Computed properties of Fr3CsPt2H4 (Amm2)

Fr3CsPt2H4 was modelled from Fr2PtH2 (I4/mmm; itself a constructed crystal) by replacing 25% of the Fr by Cs in an ordered pattern.

Method
The geometry is from r2SCAN (our DFT code, 500 eV cutoff) under symmetry constraints. Single-point runs followed with the hybrid HSE06 (our DFT code). Values from PBEsol (our DFT code) follow a separate relaxation.

Computing times, on virtual CPUs of a shared AMD EPYC server
Method | k-points | One run
r2SCAN (our DFT code) | 4×4×4 | 68 s on 1 CPU
PBEsol (our DFT code) | 4×4×4 | 38 s on 1 CPU
MS2 (VASP) | 4×4×4 | not given
HSE06 (our DFT code) | 2×2×2 | 65 s on 1 CPU
One run is the wall time to compute the 10-atom cell from scratch, at fixed geometry with those k-points, plus any analysis of its bands, orbitals and charges, which differs between methods.

Spin-orbit coupling is left out of the properties listed below, though the crystal holds Pt.

Structure
The crystal is orthorhombic (Amm2). Its primitive cell in extended XYZ format, in Å:
10
Lattice="4.5067 4.5067 0 4.5048 -4.5048 0 -2.2534 -2.2534 -6.7594" pbc="T T T"
H 2.252 -2.252 -5.064
H 2.253 2.253 -5.131
H 0 0 -1.697
H 4.506 0.001 -1.633
Pt 0 0 -0.034
Pt 2.252 -2.252 -6.73
Cs 2.252 -2.252 -1.831
Fr 2.253 2.253 -1.872
Fr 0 0 -4.897
Fr 4.506 0.001 -4.908

Stability
At 0 K, r2SCAN finds a vibration that is very soft or unstable.

Properties
Property | Method and value
Band gap (eV) | r2SCAN gives 1.61, HSE06 gives 2.07, PBEsol gives 1.28
Formation energy (eV/atom) | r2SCAN gives −0.355, PBEsol gives −0.257
Volume per atom (Å³) | r2SCAN gives 27.45, PBEsol gives 25.72
Harmonic-mean electron mass (m_e) | r2SCAN gives 0.415, PBEsol gives 0.379
Long-wavelength refractive index | r2SCAN gives 2.17, PBEsol gives 2.37

In r2SCAN the gap is nearly direct in this ordered cell; the valence edge is mainly Pt d; the conduction edge is mainly Fr s. The machine-learned potential PET-MAD-S 1.6 has no result, as it relaxes the crystal to another structure.